Relaxed surfaces of ZnHf2O5 (Cmcm)

Miller indices refer to the conventional cell with roughly a = 3.9 Å, b = 10.3 Å, c = 10.4 Å. A slab's termination, or an adsorbate's site, needn't be the most stable one. Unless it was free, the lattice is the bulk crystal's, which may come from another functional.

A (110) slab (12 Hf, 30 O and 6 Zn atoms), relaxed in r2SCAN:
48
Lattice="5.5135 0 0 0 10.5106 0 0 0 24.6498" pbc="T T F"
O 2.332 2.628 7.463
O 1.18 5.779 7.567
O 1.18 9.987 7.567
Hf 2.604 0.79 8.171
Hf 2.604 4.465 8.171
O 3.628 6.407 8.296
Zn 2.366 7.883 8.288
O 3.628 9.358 8.296
O 4.457 1.162 8.934
O 4.457 4.094 8.934
Hf 5.391 5.922 9.041
Hf 5.391 9.844 9.041
O 0.736 7.883 9.496
Zn 5.355 2.628 9.749
O 1.533 0.886 9.818
O 1.533 4.369 9.818
O 5.237 5.825 11.14
O 5.237 9.941 11.14
Zn 1.017 7.883 11.541
O 0.379 2.628 11.669
Hf 1.33 0.706 11.867
Hf 1.33 4.55 11.867
O 2.251 6.424 12.03
O 2.251 9.341 12.03
O 3.117 1.169 12.62
O 3.117 4.086 12.62
Hf 4.038 5.961 12.783
Hf 4.038 9.805 12.783
O 4.989 7.883 12.981
Zn 4.351 2.628 13.109
O 0.13 0.57 13.51
O 0.13 4.685 13.51
O 3.835 6.142 14.832
O 3.835 9.624 14.832
Zn 0.013 7.883 14.9
O 4.632 2.628 15.154
Hf 5.49 0.667 15.609
Hf 5.49 4.588 15.609
O 0.911 6.417 15.716
O 0.911 9.349 15.716
O 1.739 1.152 16.354
Zn 3.002 2.628 16.362
O 1.739 4.103 16.354
Hf 2.764 6.046 16.478
Hf 2.764 9.72 16.478
O 4.187 0.523 17.083
O 4.187 4.732 17.083
O 3.035 7.883 17.187

A (100) slab (24 Hf, 60 O and 12 Zn atoms), relaxed in r2SCAN:
96
Lattice="10.2953 0 0 0 10.5106 0 0 0 24.8747" pbc="T T F"
O 8.267 2.628 7.067
O 2.028 7.883 7.067
O 3.047 0.545 7.527
O 0.501 1.127 7.45
O 0.501 4.129 7.45
O 3.047 4.71 7.527
O 7.248 5.801 7.527
O 9.794 6.382 7.45
O 9.794 9.384 7.45
O 7.248 9.965 7.527
Hf 8.805 0.776 7.581
Hf 8.805 4.48 7.581
Hf 1.491 6.031 7.581
Hf 1.491 9.735 7.581
Zn 1.637 2.628 7.811
Zn 8.659 7.883 7.811
Hf 3.706 0.677 9.37
Hf 3.706 4.579 9.37
Hf 6.589 5.932 9.37
Hf 6.589 9.834 9.37
O 8.354 0.858 9.516
O 5.625 1.19 9.46
O 2.772 2.628 9.524
O 5.625 4.065 9.46
O 8.354 4.397 9.516
O 1.941 6.114 9.516
O 4.67 6.445 9.46
O 7.523 7.883 9.524
O 4.67 9.32 9.46
O 1.941 9.652 9.516
Zn 6.819 2.628 9.918
Zn 3.476 7.883 9.918
O 3.175 0.569 11.397
Zn 1.825 2.628 11.367
O 3.175 4.687 11.397
O 7.121 5.824 11.397
Zn 8.471 7.883 11.367
O 7.121 9.942 11.397
Hf 8.87 0.709 11.513
O 0.508 1.173 11.468
O 0.508 4.082 11.468
Hf 8.87 4.546 11.513
Hf 1.425 5.964 11.513
O 9.787 6.428 11.468
O 9.787 9.338 11.468
Hf 1.425 9.802 11.513
O 7.914 2.628 11.622
O 2.381 7.883 11.622
O 2.767 2.628 13.253
O 7.528 7.883 13.253
Hf 3.722 0.709 13.362
O 5.656 1.173 13.407
O 5.656 4.082 13.407
Hf 3.722 4.546 13.362
Hf 6.573 5.964 13.362
O 4.639 6.428 13.407
O 4.639 9.338 13.407
Hf 6.573 9.802 13.362
O 8.322 0.569 13.477
Zn 6.972 2.628 13.508
O 8.322 4.687 13.477
O 1.973 5.824 13.477
Zn 3.323 7.883 13.508
O 1.973 9.942 13.477
Zn 1.671 2.628 14.957
Zn 8.624 7.883 14.957
O 3.207 0.858 15.359
O 0.478 1.19 15.415
O 7.919 2.628 15.35
O 0.478 4.065 15.415
O 3.207 4.397 15.359
O 7.089 6.114 15.359
O 9.818 6.445 15.415
O 2.376 7.883 15.35
O 9.818 9.32 15.415
O 7.089 9.652 15.359
Hf 8.854 0.677 15.505
Hf 8.854 4.579 15.505
Hf 1.441 5.932 15.505
Hf 1.441 9.834 15.505
Zn 6.784 2.628 17.064
Zn 3.511 7.883 17.064
O 8.195 0.545 17.348
Hf 3.657 0.776 17.294
Hf 3.657 4.48 17.294
O 8.195 4.71 17.348
O 2.1 5.801 17.348
Hf 6.638 6.031 17.294
Hf 6.638 9.735 17.294
O 2.1 9.965 17.348
O 5.649 1.127 17.424
O 5.649 4.129 17.424
O 4.646 6.382 17.424
O 4.646 9.384 17.424
O 3.119 2.628 17.807
O 7.176 7.883 17.807

A (001) slab (4 Hf, 10 O and 2 Zn atoms), relaxed in r2SCAN with the first 6 atoms held:
16
Lattice="3.9499 0 0 1.9749 5.1476 0 0 0 24.0605" pbc="T T F"
O 3.95 0.503 9.855
Zn 3.95 1.824 11.305
O 1.975 2.811 11.305
O 3.95 0.503 12.755
Hf 1.975 3.723 13.21
O 3.95 3.175 13.283
O 1.975 4.66 7.513
O 1.975 1.918 7.971
Hf 3.95 1.335 8.076
O 3.95 3.161 9.333
Hf 1.975 3.678 9.298
O 1.975 1.93 14.538
Hf 3.95 1.414 14.684
O 1.975 4.638 15.159
Zn 1.975 3.092 16.333
O 3.95 2.53 16.419

A (023) slab (16 Hf, 40 O and 8 Zn atoms), relaxed in r2SCAN:
64
Lattice="3.9499 0 0 1.9749 18.6803 0 0 0 26.2022" pbc="T T F"
O 3.95 2.754 7.479
O 1.975 8.812 8.079
O 1.975 0.349 8.205
O 3.95 6.058 8.198
O 1.975 12.881 8.319
Zn 1.975 6.898 8.395
Hf 3.95 1.054 8.472
O 3.95 11.123 8.719
Hf 1.975 10.515 8.782
Hf 3.95 13.296 8.835
Hf 3.95 4.176 8.854
Zn 3.95 17.236 9.176
O 3.95 15.22 9.314
O 1.975 4.385 9.437
O 1.975 17.807 9.634
O 3.95 2.213 9.999
O 1.975 7.032 10.432
O 1.975 10.295 10.789
O 3.95 12.998 10.778
O 3.95 4.694 11.172
Hf 1.975 5.18 11.393
Zn 3.95 11.075 11.401
O 3.95 17.072 11.477
Hf 3.95 14.916 11.559
O 1.975 15.365 11.66
Hf 1.975 17.601 11.685
Zn 3.95 2.631 11.887
Hf 1.975 8.351 11.868
O 3.95 8.879 12.189
O 3.95 0.755 12.449
O 1.975 3.415 12.642
O 1.975 6.569 12.915
O 3.95 11.392 13.287
O 3.95 14.546 13.56
O 1.975 17.206 13.753
O 1.975 9.082 14.013
Hf 3.95 9.61 14.334
Zn 1.975 15.33 14.315
Hf 3.95 0.36 14.517
O 3.95 2.596 14.542
Hf 1.975 3.045 14.644
O 1.975 0.889 14.726
Zn 1.975 6.886 14.801
Hf 3.95 12.781 14.809
O 1.975 13.267 15.03
O 1.975 4.963 15.424
O 3.95 7.666 15.413
O 3.95 10.929 15.771
O 1.975 15.748 16.203
O 3.95 0.154 16.568
O 3.95 13.576 16.765
O 1.975 2.741 16.888
Zn 1.975 0.725 17.026
Hf 1.975 13.785 17.348
Hf 1.975 4.665 17.367
Hf 3.95 7.446 17.421
O 1.975 6.838 17.483
Hf 1.975 16.907 17.73
Zn 3.95 11.063 17.807
O 3.95 5.08 17.884
O 1.975 11.903 18.004
O 3.95 17.612 17.997
O 3.95 9.149 18.123
O 1.975 15.207 18.723
